Relaxed structures from a DFT study of these cases:
- Si on In's site with added H near the interface of amorphous HfO2 on amorphous In3GaZn2O8
- Si on In's site near the interface of amorphous HfO2 on amorphous In3GaZn2O8

They can include metastable forms and reference structures, such as a clean host or a free molecule. Learned potentials proposed many of the starting structures, and made any amorphous part.

A periodic cell (Ga10HHf40In29O160SiZn20, charge +2), relaxed in r2SCAN:
261
Lattice="11 0 0 0 11 0 0 0 26.6804" pbc="T T T"
O 4.348 5.751 0.33
In 1.721 9.259 0.265
O 5.056 0.03 0.53
O 3.474 8.272 0.731
Ga 0.844 4.084 0.751
O 10.515 5.398 0.918
In 9.641 1.836 0.951
Zn 5.018 1.897 1.085
O 0.403 7.794 1.137
O 7.005 5.31 1.416
Zn 6.905 7.397 1.421
O 7.418 9.645 1.468
O 8.854 7.341 1.61
In 9.608 9.395 1.785
O 0.576 2.62 1.926
O 0.693 10.228 1.91
In 1.881 0.966 1.98
O 1.942 5.052 1.998
In 4.853 9.515 1.961
In 3.652 6.516 2.108
Zn 7.193 0.442 2.165
In 8.878 5.25 2.326
O 3.555 2.176 2.446
Zn 5.904 4.129 2.415
Ga 0.725 6.453 2.409
O 9.215 0.415 2.47
O 6.416 2.288 2.476
O 9.141 3.197 2.806
O 5.386 7.619 2.767
O 3.121 10.424 2.953
Zn 3.011 3.819 3.32
O 2.106 7.337 3.308
O 4.598 5.022 3.465
O 5.786 10.734 3.52
O 10.504 5.899 3.671
In 1.526 9.249 3.69
Zn 4.235 0.866 3.842
Zn 7.711 2.382 3.933
O 10.252 9.094 3.891
In 10.988 3.423 3.998
O 7.881 5.62 4.235
O 0.681 1.316 4.277
In 9.945 0.146 4.481
In 5.756 6.558 4.649
In 9.215 7.376 4.628
O 1.849 3.972 4.837
O 8.003 0.671 4.951
O 7.258 8.062 4.961
In 6.63 9.943 5.283
O 3.507 1.405 5.508
O 7.046 3.06 5.663
O 9.82 3.717 5.699
O 3.828 6.913 5.668
Ga 8.094 4.612 5.81
O 1.844 9.322 5.758
In 1.53 1.177 6.225
In 2.586 5.301 6.251
O 6.247 5.405 6.329
O 4.735 9.755 6.312
O 10.629 0.063 6.503
O 9.908 7.901 6.523
Ga 3.364 8.495 6.474
Zn 5.409 3.564 6.767
Ga 4.258 0.451 6.904
In 7.623 1.417 6.943
Zn 0.275 9.198 6.92
O 7.412 10.354 7.208
O 5.56 1.62 7.464
O 3.804 4.248 7.544
O 8.703 5.329 7.474
O 1.084 5.499 7.649
In 10.565 3.981 7.716
O 2.737 0.306 7.919
O 0.828 2.238 7.941
Ga 9.152 7.072 7.924
O 9.025 2.342 8.114
Zn 6.667 5.903 8.095
O 2.99 8.046 8.245
In 10.306 0.585 8.552
O 7.502 7.525 8.777
O 0.5 9.756 8.802
O 6.265 4.256 9.048
Zn 1.525 6.806 9.028
In 7.021 9.695 9.096
H 4.592 7.445 9.248
Zn 2.135 1.834 9.35
O 10.387 7.001 9.269
Zn 5.397 1.245 9.464
In 2.635 9.716 9.49
In 4.238 4.405 9.577
O 4.937 10.314 9.646
O 9.056 10.023 9.707
O 7.264 1.174 9.754
In 7.976 3.319 9.8
O 9.998 4.228 9.81
O 3.969 2.388 9.898
O 5.045 6.999 10
Ga 10.501 8.808 10.222
O 10.439 1.165 10.525
O 2.984 5.897 10.481
O 1.273 8.059 10.617
O 2.368 0.315 10.805
Ga 9.804 5.901 10.772
In 7.099 7.147 11.017
O 1.655 2.969 11.1
O 7.989 5.298 11.194
O 6.754 9.161 11.208
In 8.536 0.521 11.283
O 9.212 7.671 11.331
Si 3.902 7.041 11.436
O 3.692 8.681 11.477
In 10.605 3.008 11.574
Ga 5.14 10.012 11.576
O 8.487 2.679 11.786
Zn 0.775 0.355 11.877
In 3.564 1.846 11.948
O 4.043 3.967 12.122
In 2.042 4.743 12.115
O 10.913 5.239 12.147
O 10.827 9.672 12.091
O 5.42 0.814 12.231
O 5.297 6.645 12.38
In 1.366 8.278 12.701
O 2.847 6.641 12.842
Zn 8.02 4.207 12.907
O 10.813 1.51 13.139
In 9.172 8.769 13.125
O 8.144 10.686 13.12
Ga 4.926 5.019 13.304
O 2.579 0.952 13.571
O 5.152 9.777 13.592
O 6.385 4.112 13.839
O 10.757 7.457 13.828
O 1.234 3.919 13.945
O 7.706 7.563 13.929
Zn 5.891 8.029 13.984
Hf 6.319 0.398 14.236
O 9.178 4.562 14.405
Hf 10.944 5.549 14.377
Zn 3.353 10.335 14.355
Zn 9.72 0.696 14.644
O 2.282 8.683 14.576
Hf 1.148 1.997 14.707
O 4.272 5.317 15.006
O 5.202 1.921 15.106
O 8.015 0.496 15.431
O 0.443 10.919 15.361
Zn 8.239 6.694 15.549
Hf 3.167 7.058 15.467
O 10.404 2.406 15.652
O 4.968 7.955 15.668
Hf 5.796 3.9 15.822
O 1.48 5.952 15.759
O 5.75 10.687 16.094
O 2.443 2.335 16.224
O 9.981 5.953 16.23
O 3.063 10.68 16.277
O 7.459 2.845 16.427
Hf 9.252 3.861 16.441
O 6.904 5.48 16.395
Hf 1.299 9.759 16.715
Hf 4.303 1.164 16.847
O 7.681 7.972 17.007
Hf 5.847 8.944 17.223
O 4.575 3.422 17.349
O 2.528 7.846 17.279
Hf 7.813 0.966 17.36
O 10.812 8.279 17.374
O 0.165 4.128 17.553
Hf 0.632 6.381 17.631
O 9.506 10.71 17.666
Hf 2.063 3.32 17.906
O 9.262 2.12 18.241
O 8.653 4.686 18.204
O 5.936 1.277 18.274
Hf 9.059 8.826 18.338
Hf 7.088 6.031 18.363
O 5.328 7.401 18.432
O 4.508 9.927 18.514
O 7.236 10.052 18.501
O 1.28 10.694 18.48
O 3.363 1.848 18.668
O 2.188 5.207 18.683
O 0.906 2.169 19.124
Hf 10.491 0.593 19.252
O 5.995 4.796 19.319
Hf 5.236 2.991 19.446
Hf 10.083 3.713 19.435
Hf 3.635 8.177 19.411
O 10.697 5.896 19.485
O 8.355 7.217 19.487
O 1.527 7.752 19.755
O 10.029 9.505 19.996
Hf 5.91 10.722 20.043
Hf 2.506 0.695 20.121
O 6.841 2.415 20.477
Hf 1.551 5.808 20.633
O 3.655 6.571 20.642
O 4.527 1.054 20.73
O 9.83 1.981 20.706
O 8.72 4.522 20.716
O 2.73 9.738 20.751
O 5.086 9.054 20.906
O 0.636 0.209 21.016
O 0.499 4.024 21.036
O 4.301 3.696 21.133
Hf 9.308 6.364 21.147
Hf 0.714 9.091 21.203
O 7.35 10.659 21.375
O 2.304 1.95 21.73
O 0.119 6.997 21.869
Hf 7.51 3.468 21.972
Hf 0.317 2.171 22.097
O 8.036 7.62 22.088
Hf 4.417 5.501 22.222
O 6.432 5.192 22.378
O 2.277 5.656 22.527
Hf 3.914 9.149 22.613
Hf 4.162 2.163 22.664
Hf 8.219 9.532 22.667
O 1.975 8.576 22.83
O 10.232 9.406 22.798
O 4.206 0.049 23.121
O 8.884 5.382 23.077
O 6.208 2.358 23.242
O 8.915 2.619 23.27
O 4.814 7.376 23.269
O 4.046 4.06 23.624
O 0.607 0.688 23.727
O 0.451 3.271 23.822
Hf 7.274 6.584 23.8
Hf 1.362 6.872 23.828
O 7.286 8.646 24.264
O 8.623 10.922 24.259
Hf 9.732 4.218 24.546
O 3.224 1.849 24.569
Hf 7.534 1.707 24.679
Hf 10.52 10.255 24.693
O 6.141 0.193 24.932
O 10.945 5.916 24.912
O 3.757 9.208 24.86
O 5.765 5.797 24.993
O 2.813 6.305 25.05
O 0.594 8.508 25.244
Hf 4.134 0.13 25.272
Hf 1.182 1.903 25.273
O 8.055 3.508 25.492
O 8.418 6.258 25.495
Hf 3.863 4.321 25.597
Hf 4.496 7.384 25.591
Hf 7.294 9.881 26.065
O 10.851 0.571 26.205
O 10.608 3.131 26.203
O 9.299 9.147 26.219
O 2.181 3.51 26.297
Zn 6.769 4.689 26.294
O 5.297 3.159 26.358
Hf 10.041 7.114 26.356
O 2.388 0.319 26.517
O 6.045 8.294 26.554
O 7.933 0.962 26.655

A periodic cell (Ga10HHf40In29O160SiZn20, charge +2), relaxed in r2SCAN:
261
Lattice="11 0 0 0 11 0 0 0 26.6804" pbc="T T T"
O 4.36 5.73 0.349
In 1.734 9.248 0.256
O 5.069 0.011 0.515
Ga 0.861 4.084 0.748
O 3.481 8.258 0.744
O 10.54 5.406 0.935
In 9.646 1.839 0.952
Zn 5.082 1.883 1.052
O 0.406 7.806 1.144
O 7.011 5.304 1.446
Zn 6.922 7.397 1.425
O 7.427 9.647 1.481
O 8.868 7.344 1.619
In 9.628 9.402 1.79
In 1.914 0.968 1.942
O 0.596 2.618 1.925
O 0.719 10.236 1.903
O 1.958 5.043 2.014
In 4.883 9.507 1.956
In 3.677 6.508 2.129
Zn 7.232 0.434 2.216
In 8.895 5.267 2.341
O 3.585 2.187 2.391
Zn 5.915 4.119 2.447
Ga 0.745 6.457 2.403
O 9.244 0.417 2.485
O 6.413 2.274 2.518
O 9.154 3.21 2.791
O 5.411 7.614 2.784
O 3.157 10.438 2.932
Zn 3.034 3.799 3.309
O 2.125 7.338 3.314
O 4.614 5.02 3.501
O 5.821 10.717 3.537
O 10.539 5.899 3.683
In 1.561 9.263 3.671
Zn 4.296 0.897 3.777
O 10.286 9.107 3.897
Zn 7.747 2.421 3.951
In 0.007 3.436 3.977
O 0.692 1.329 4.277
O 7.924 5.642 4.258
In 9.986 0.143 4.514
In 5.824 6.57 4.658
In 9.282 7.391 4.665
O 1.891 3.902 4.857
O 8.048 0.697 4.957
O 7.323 8.086 4.968
In 6.675 9.955 5.301
O 3.567 1.449 5.437
O 7.1 3.109 5.684
O 9.848 3.705 5.685
O 3.888 6.916 5.675
O 1.89 9.344 5.731
Ga 8.143 4.659 5.852
In 1.586 1.306 6.184
In 2.674 5.268 6.213
O 4.771 9.768 6.342
O 6.336 5.489 6.384
Ga 3.393 8.5 6.438
O 10.016 7.938 6.548
O 10.723 0.084 6.553
Ga 4.33 0.513 6.822
In 7.694 1.451 6.942
Zn 5.534 3.631 6.875
Zn 0.384 9.236 6.976
O 7.482 10.384 7.207
O 5.628 1.637 7.45
O 8.824 5.355 7.486
O 1.12 5.493 7.546
O 3.871 4.292 7.58
In 10.607 3.998 7.694
O 2.804 0.442 7.841
O 0.891 2.292 7.943
Ga 9.247 7.091 7.935
O 9.105 2.344 8.124
Zn 6.577 6.051 8.168
O 2.85 8.129 8.196
In 10.403 0.617 8.584
Zn 1.5 6.85 8.841
O 7.647 7.593 8.779
O 6.372 4.171 8.92
O 0.621 9.739 8.934
In 7.107 9.758 9.103
O 10.518 7.063 9.292
In 2.838 9.926 9.303
Zn 2.162 1.979 9.382
Zn 5.49 1.354 9.453
In 4.366 4.438 9.604
O 5.002 10.424 9.612
O 9.131 10.074 9.746
O 7.343 1.163 9.767
In 8.08 3.357 9.784
O 10.102 4.253 9.816
O 4.022 2.433 9.912
O 5.384 6.628 9.872
Ga 10.526 8.864 10.296
O 10.546 1.218 10.547
O 3.041 5.995 10.509
O 2.423 0.346 10.789
Ga 9.899 5.905 10.774
Si 4.236 7.059 10.947
H 2.111 8.234 10.908
In 7.221 7.145 10.986
O 1.211 7.861 10.972
O 1.714 3.051 11.131
O 3.744 8.6 11.088
O 8.071 5.303 11.181
O 6.708 9.111 11.154
In 8.644 0.602 11.321
O 9.29 7.69 11.345
Ga 5.153 10.073 11.524
In 10.682 3.048 11.675
O 8.554 2.725 11.78
Zn 0.845 0.354 11.916
In 3.566 1.894 11.965
O 4.05 4.027 12.097
O 10.787 9.705 12.144
O 5.422 0.857 12.219
In 2.072 4.85 12.171
O 10.928 5.269 12.187
O 5.009 6.738 12.404
Zn 8.114 4.254 12.925
In 1.097 8.298 13.072
In 9.007 8.798 13.136
O 8.031 10.681 13.059
O 10.761 1.46 13.165
Ga 4.959 5.058 13.269
O 2.534 0.931 13.541
O 5.028 9.77 13.479
O 2.103 6.461 13.559
O 6.432 4.172 13.773
O 7.547 7.502 13.832
O 1.168 3.82 13.927
Zn 5.742 8.021 13.952
O 10.452 7.511 14.064
Hf 6.27 0.379 14.21
O 9.272 4.574 14.418
Zn 3.326 10.347 14.413
Hf 0.06 5.574 14.455
Zn 9.692 0.689 14.727
Hf 1.119 1.958 14.741
O 2.207 8.746 14.766
O 5.207 1.938 15.045
O 4.293 5.283 14.976
O 7.961 0.416 15.425
O 0.397 10.871 15.358
Zn 8.275 6.71 15.475
Hf 3.069 6.919 15.456
O 4.844 7.93 15.638
O 10.384 2.368 15.714
Hf 5.842 3.891 15.768
O 1.497 5.745 16.012
O 5.625 10.644 16.006
O 2.438 2.41 16.212
O 9.994 5.946 16.288
O 2.987 10.779 16.309
O 7.485 2.809 16.374
O 6.969 5.449 16.354
Hf 9.252 3.883 16.458
Hf 1.283 9.723 16.719
Hf 4.283 1.227 16.816
O 7.64 7.962 16.952
Hf 5.78 8.911 17.172
O 4.668 3.402 17.31
O 2.46 7.821 17.315
Hf 7.798 0.957 17.361
O 10.766 8.282 17.393
O 0.079 4.081 17.641
Hf 0.597 6.412 17.746
O 9.476 10.695 17.665
Hf 1.966 3.323 17.923
O 5.911 1.252 18.242
O 8.592 4.636 18.237
O 9.208 2.076 18.3
Hf 7.06 6.013 18.335
Hf 8.999 8.814 18.321
O 5.281 7.365 18.384
O 4.469 9.876 18.495
O 7.184 10.03 18.451
O 1.251 10.662 18.498
O 3.338 1.886 18.652
O 2.155 5.152 18.772
O 0.874 2.119 19.147
Hf 10.454 0.551 19.272
O 5.958 4.808 19.325
Hf 5.22 2.989 19.425
Hf 3.579 8.133 19.375
Hf 10.015 3.672 19.482
O 10.644 5.857 19.541
O 8.313 7.197 19.466
O 1.457 7.693 19.74
O 9.986 9.475 19.994
Hf 5.87 10.675 20.014
Hf 2.481 0.668 20.082
O 6.819 2.413 20.459
O 4.505 1.024 20.696
O 9.8 1.935 20.746
Hf 1.508 5.764 20.686
O 3.61 6.572 20.666
O 2.698 9.693 20.72
O 8.685 4.516 20.763
O 5.063 9.02 20.889
O 0.623 0.171 21.024
O 4.3 3.678 21.137
O 0.468 3.982 21.063
Hf 9.265 6.365 21.163
Hf 0.683 9.063 21.199
O 7.324 10.638 21.34
O 2.294 1.917 21.708
O 0.085 6.978 21.9
Hf 7.456 3.449 21.977
Hf 0.314 2.131 22.098
O 7.994 7.634 22.087
Hf 4.403 5.485 22.221
O 6.416 5.19 22.393
Hf 4.141 2.138 22.646
O 2.259 5.631 22.564
Hf 3.896 9.118 22.587
Hf 8.19 9.546 22.667
O 1.953 8.557 22.822
O 10.203 9.404 22.801
O 4.2 0.016 23.103
O 8.873 5.417 23.109
O 6.178 2.338 23.247
O 8.87 2.632 23.284
O 4.802 7.362 23.275
O 4.035 4.044 23.624
O 0.606 0.667 23.732
O 0.432 3.244 23.822
Hf 7.257 6.596 23.811
Hf 1.352 6.866 23.851
O 7.27 8.657 24.274
O 8.608 10.938 24.263
O 3.212 1.823 24.548
Hf 9.726 4.207 24.54
Hf 7.51 1.722 24.702
Hf 10.501 10.252 24.695
O 6.133 0.19 24.929
O 10.932 5.907 24.927
O 3.734 9.189 24.864
O 5.755 5.791 25.004
O 2.805 6.301 25.077
O 0.582 8.502 25.247
Hf 4.129 0.111 25.252
Hf 1.18 1.897 25.271
O 8.068 3.514 25.522
O 8.391 6.286 25.526
Hf 3.885 4.311 25.598
Hf 4.487 7.378 25.604
Hf 7.284 9.89 26.078
O 10.845 0.574 26.206
O 10.619 3.139 26.21
O 9.292 9.154 26.228
O 5.334 3.135 26.317
O 2.198 3.497 26.296
Zn 6.788 4.713 26.31
Hf 10.034 7.115 26.364
O 2.391 0.308 26.505
O 6.04 8.293 26.572
O 7.923 0.966 26.67

A periodic cell (Ga10HHf40In29O160SiZn20, charge +2), relaxed in r2SCAN:
261
Lattice="11 0 0 0 11 0 0 0 26.6804" pbc="T T T"
In 1.729 9.239 0.249
O 4.358 5.729 0.348
O 5.073 -0.001 0.508
Ga 0.851 4.077 0.741
O 3.477 8.255 0.744
In 9.635 1.834 0.946
O 10.528 5.397 0.931
Zn 5.084 1.868 1.057
O 0.403 7.794 1.142
O 7.006 5.298 1.443
Zn 6.915 7.386 1.422
O 7.415 9.644 1.486
O 8.861 7.336 1.621
In 9.615 9.393 1.785
In 1.908 0.952 1.937
O 0.599 2.61 1.925
O 0.705 10.225 1.892
O 1.955 5.046 1.988
In 4.878 9.503 1.956
In 3.669 6.511 2.126
Zn 7.22 0.428 2.228
In 8.888 5.25 2.338
O 3.591 2.151 2.398
Zn 5.908 4.114 2.445
Ga 0.735 6.444 2.401
O 9.235 0.408 2.474
O 6.422 2.274 2.509
O 9.151 3.193 2.782
O 5.406 7.61 2.784
O 3.143 10.419 2.933
Zn 3.028 3.788 3.244
O 2.111 7.326 3.318
O 4.602 5.014 3.495
O 5.8 10.713 3.541
O 10.525 5.887 3.679
In 1.537 9.252 3.656
Zn 4.257 0.869 3.819
O 10.271 9.097 3.897
Zn 7.737 2.425 3.957
In 0.007 3.398 3.978
O 0.694 1.29 4.279
O 7.904 5.622 4.255
In 9.962 0.141 4.494
In 5.816 6.563 4.655
In 9.272 7.371 4.654
O 1.904 3.875 4.795
O 8.024 0.689 4.946
O 7.321 8.073 4.974
In 6.662 9.943 5.297
O 3.549 1.381 5.5
O 7.056 3.092 5.691
O 9.801 3.645 5.655
O 3.873 6.914 5.654
O 1.867 9.364 5.721
Ga 8.107 4.637 5.849
In 2.715 5.211 6.143
In 1.574 1.185 6.202
O 6.308 5.478 6.386
Ga 3.376 8.502 6.414
O 4.772 9.736 6.354
O 10.666 0.068 6.539
O 10.012 7.888 6.552
Ga 4.309 0.456 6.906
In 7.667 1.435 6.934
Zn 5.513 3.61 6.933
Zn 0.33 9.246 6.938
O 7.476 10.367 7.201
O 1.049 5.425 7.341
O 5.607 1.614 7.472
O 8.809 5.316 7.474
O 3.854 4.328 7.622
In 10.579 3.931 7.656
O 2.777 0.321 7.91
O 0.886 2.237 7.934
Ga 9.194 7.054 7.926
O 9.086 2.323 8.114
Zn 6.509 6.033 8.178
O 2.806 8.087 8.156
Zn 1.303 6.945 8.386
In 10.371 0.595 8.581
O 7.609 7.56 8.777
O 6.343 4.159 8.934
O 0.568 9.713 8.895
In 7.082 9.735 9.095
O 10.525 7.039 9.252
Zn 2.174 1.886 9.362
In 2.759 9.781 9.44
Zn 5.483 1.331 9.481
O 5.018 10.399 9.607
In 4.334 4.442 9.661
O 9.102 10.064 9.734
O 7.341 1.183 9.776
In 8.065 3.347 9.784
O 10.101 4.236 9.791
O 4.005 2.416 9.9
O 5.335 6.582 9.91
Ga 10.497 8.845 10.279
O 10.535 1.206 10.537
O 2.983 6.069 10.646
H 1.72 7.245 10.737
O 2.403 0.323 10.807
Ga 9.905 5.879 10.762
Si 4.231 7.083 11.015
In 7.208 7.118 10.997
O 1.258 8.077 10.95
O 1.733 3.028 11.15
O 3.841 8.641 11.143
O 8.073 5.282 11.174
O 6.756 9.098 11.169
In 8.633 0.591 11.319
O 9.291 7.656 11.312
Ga 5.191 10.052 11.533
In 10.692 3.04 11.645
O 8.569 2.718 11.781
Zn 0.822 0.351 11.912
In 3.57 1.867 11.953
O 4.1 4.027 12.056
O 10.755 9.709 12.119
O 5.433 0.846 12.21
In 2.099 4.797 12.237
O 10.954 5.263 12.167
O 5.058 6.745 12.44
Zn 8.137 4.238 12.93
In 1.161 8.347 13.032
In 9.028 8.786 13.114
O 8.05 10.684 13.07
O 10.785 1.471 13.163
Ga 4.992 5.049 13.262
O 5.08 9.777 13.512
O 2.567 0.942 13.563
O 2.116 6.474 13.552
O 6.455 4.158 13.779
O 7.582 7.495 13.835
O 1.183 3.833 13.96
O 10.507 7.537 14.028
Zn 5.78 8.024 13.979
Hf 6.291 0.386 14.218
O 9.292 4.59 14.414
Hf 0.074 5.608 14.449
Zn 3.366 10.356 14.421
Zn 9.705 0.686 14.716
Hf 1.133 1.953 14.747
O 2.24 8.759 14.752
O 4.297 5.274 14.957
O 5.216 1.942 15.052
O 7.979 0.423 15.429
Hf 3.082 6.926 15.444
O 0.415 10.875 15.354
Zn 8.283 6.712 15.487
O 10.391 2.364 15.711
O 4.861 7.927 15.651
Hf 5.849 3.894 15.773
O 1.508 5.767 16.009
O 5.651 10.659 16.028
O 2.447 2.411 16.221
O 10.007 5.964 16.28
O 3.006 10.78 16.317
O 7.499 2.82 16.373
Hf 9.272 3.887 16.447
O 6.96 5.463 16.355
Hf 1.3 9.727 16.719
Hf 4.295 1.233 16.823
O 7.647 7.97 16.956
Hf 5.789 8.919 17.183
O 4.676 3.408 17.316
O 2.469 7.833 17.311
Hf 7.805 0.963 17.361
O 10.777 8.292 17.394
O 0.091 4.088 17.634
Hf 0.611 6.426 17.746
O 9.482 10.701 17.666
Hf 1.976 3.327 17.927
O 8.604 4.645 18.223
O 5.921 1.26 18.25
O 9.216 2.082 18.3
Hf 7.067 6.016 18.337
Hf 9.008 8.82 18.322
O 5.29 7.372 18.395
O 4.476 9.883 18.504
O 7.194 10.035 18.462
O 1.26 10.667 18.497
O 3.346 1.892 18.659
O 2.165 5.159 18.772
O 0.88 2.124 19.147
Hf 10.461 0.557 19.271
O 5.968 4.811 19.329
Hf 5.226 2.994 19.43
Hf 3.587 8.137 19.378
Hf 10.021 3.677 19.475
O 10.65 5.86 19.538
O 8.322 7.201 19.467
O 1.462 7.696 19.737
O 9.992 9.48 19.994
Hf 5.878 10.682 20.02
Hf 2.487 0.67 20.084
O 6.822 2.415 20.467
O 4.509 1.027 20.703
O 9.805 1.939 20.743
Hf 1.512 5.767 20.685
O 3.612 6.579 20.673
O 2.702 9.694 20.722
O 8.684 4.518 20.751
O 5.07 9.024 20.895
O 0.628 0.174 21.024
O 4.299 3.681 21.138
O 0.47 3.986 21.062
Hf 9.269 6.364 21.16
Hf 0.687 9.065 21.199
O 7.329 10.642 21.348
O 2.296 1.92 21.709
O 0.088 6.978 21.898
Hf 7.464 3.454 21.98
Hf 0.316 2.133 22.097
O 7.997 7.629 22.087
Hf 4.402 5.484 22.224
O 6.415 5.189 22.392
Hf 4.143 2.138 22.648
O 2.259 5.628 22.564
Hf 3.898 9.116 22.588
Hf 8.191 9.54 22.667
O 1.954 8.555 22.823
O 10.205 9.401 22.799
O 4.197 0.014 23.104
O 8.87 5.405 23.103
O 6.181 2.341 23.246
O 8.874 2.627 23.283
O 4.805 7.36 23.279
O 4.035 4.042 23.627
O 0.604 0.664 23.73
O 0.432 3.243 23.823
Hf 7.255 6.591 23.81
Hf 1.35 6.864 23.849
O 7.27 8.652 24.274
O 8.608 10.932 24.261
O 3.21 1.819 24.548
Hf 9.722 4.204 24.541
Hf 7.511 1.714 24.695
Hf 10.499 10.249 24.694
O 6.131 0.185 24.921
O 10.93 5.903 24.925
O 3.732 9.185 24.864
O 5.753 5.784 25.004
O 2.802 6.298 25.077
Hf 4.127 0.107 25.249
O 0.576 8.497 25.245
Hf 1.178 1.892 25.268
O 8.064 3.506 25.52
O 8.391 6.275 25.521
Hf 3.879 4.307 25.601
Hf 4.487 7.373 25.601
Hf 7.275 9.887 26.08
O 10.843 0.57 26.204
O 10.614 3.132 26.209
O 9.285 9.148 26.229
O 5.323 3.132 26.328
O 2.194 3.489 26.295
Zn 6.78 4.7 26.309
Hf 10.029 7.109 26.363
O 2.389 0.3 26.504
O 6.039 8.285 26.571
O 7.918 0.958 26.663
